Relaxed crystal structures

KO (Cmce), relaxed in PBE:
{"group": "Cmce", "cell": {"a": 6.812, "b": 7.065, "c": 6.552}, "sites": [["K", "8e", 0.25, 0.1592, 0.25], ["O", "8f", 0, 0.0863, 0.5692]]}

KO (Immm), relaxed in PBE:
{"group": "Immm", "cell": {"a": 4.088, "b": 6.848, "c": 5.689}, "sites": [["K", "4g", 0, 0.2635, 0], ["O", "4i", 0, 0, 0.3662]]}

KO (P-62m), relaxed in PBE:
{"group": "P-62m", "cell": {"a": 7.133, "c": 5.141}, "sites": [["K", "3f", 0.2967, 0, 0], ["K", "3g", 0.6352, 0, 0.5], ["O", "2e", 0, 0, 0.3519], ["O", "4h", "1/3", "2/3", 0.1495]]}

K4O3 (P4/mbm), relaxed in PBE:
{"group": "P4/mbm", "cell": {"a": 6.666, "c": 6.71}, "sites": [["K", "8k", 0.2072, 0.7072, 0.2433], ["O", "2a", 0, 0, 0], ["O", "4h", 0.42, 0.92, 0.5]]}

K6O(O2)2 (C2/m), relaxed in PBE:
{"group": "C2/m", "cell": {"a": 6.808, "b": 6.74, "c": 10.003, "beta": 96.08}, "sites": [["K", "8j", 0.28, 0.2574, 0.1612], ["K", "4h", 0, 0.2618, 0.5], ["O", "2a", 0, 0, 0], ["O", "4i", 0.74, 0, 0.3736], ["O", "4i", 0.5437, 0, 0.2865]]}

K10O(O2)4 (C2/m), relaxed in PBE:
{"group": "C2/m", "cell": {"a": 6.884, "b": 6.785, "c": 16.646, "beta": 93.91}, "sites": [["K", "8j", 0.7604, 0.258, 0.0963], ["K", "8j", 0.6282, 0.2376, 0.2979], ["K", "4h", 0, 0.2375, 0.5], ["O", "2a", 0, 0, 0], ["O", "4i", 0.3566, 0, 0.2232], ["O", "4i", 0.5279, 0, 0.1704], ["O", "4i", 0.7281, 0, 0.4253], ["O", "4i", 0.9001, 0, 0.3727]]}
